Relaxed crystal structures

Nb13Pt3 (Amm2), relaxed in r2SCAN:
{"group": "Amm2", "cell": {"a": 6.67, "b": 9.216, "c": 9.078}, "sites": [["Nb", "2a", 0, 0, 0], ["Nb", "2a", 0, 0, 0.4916], ["Nb", "2b", 0.5, 0, 0.5027], ["Nb", "4c", 0.2486, 0, 0.7447], ["Nb", "4d", 0, 0.2462, 0.7455], ["Nb", "4e", 0.5, 0.2438, 0.2427], ["Nb", "8f", 0.2495, 0.2489, 0.9978], ["Pt", "2b", 0.5, 0, 0.9818], ["Pt", "4c", 0.2533, 0, 0.2536]]}

NbCu2 (Immm), relaxed in r2SCAN:
{"group": "Immm", "cell": {"a": 2.617, "b": 3.971, "c": 7.912}, "sites": [["Nb", "2a", 0, 0, 0], ["Cu", "4i", 0, 0, 0.3298]]}

Nb4Pt (C2/m), relaxed in r2SCAN:
{"group": "C2/m", "cell": {"a": 13.404, "b": 4.663, "c": 2.778, "beta": 96.86}, "sites": [["Nb", "4i", 0.2033, 0, 0.8121], ["Nb", "4i", 0.4024, 0, 0.5744], ["Pt", "2a", 0, 0, 0]]}

NbPt (Pmma), relaxed in PBEsol:
{"group": "Pmma", "cell": {"a": 4.595, "b": 2.773, "c": 4.994}, "sites": [["Nb", "2e", 0.25, 0, 0.1781], ["Pt", "2f", 0.25, 0.5, 0.6733]]}

Nb3Pt (Pm-3n), relaxed in PBEsol:
{"group": "Pm-3n", "cell": {"a": 5.131}, "sites": [["Nb", "6c", 0.25, 0, 0.5], ["Pt", "2a", 0, 0, 0]]}

Nb2Pt3 (Immm), relaxed in r2SCAN:
{"group": "Immm", "cell": {"a": 2.798, "b": 4.014, "c": 14.293}, "sites": [["Nb", "4i", 0, 0, 0.3932], ["Pt", "2a", 0, 0, 0], ["Pt", "4i", 0, 0, 0.1976]]}

Nb5Pt (Cmmm), relaxed in r2SCAN:
{"group": "Cmmm", "cell": {"a": 4.622, "b": 13.554, "c": 3.34}, "sites": [["Nb", "2a", 0, 0, 0], ["Nb", "4i", 0, 0.3322, 0], ["Nb", "4j", 0, 0.163, 0.5], ["Pt", "2c", 0.5, 0, 0.5]]}

Nb7Pt (R-3m), relaxed in r2SCAN:
{"group": "R-3m", "cell": {"a": 9.325, "c": 11.191}, "sites": [["Nb", "6c", 0, 0, 0.1246], ["Nb", "18h", 0.1649, 0.8351, 0.4584], ["Nb", "18h", 0.165, 0.835, 0.9581], ["Pt", "6c", 0, 0, 0.3673]]}

Nb7Pt (P4/mmm), relaxed in r2SCAN:
{"group": "P4/mmm", "cell": {"a": 6.502, "c": 3.333}, "sites": [["Pt", "1a", 0, 0, 0], ["Nb", "1c", 0.5, 0.5, 0], ["Nb", "2f", 0, 0.5, 0], ["Nb", "4k", 0.251, 0.251, 0.5]]}
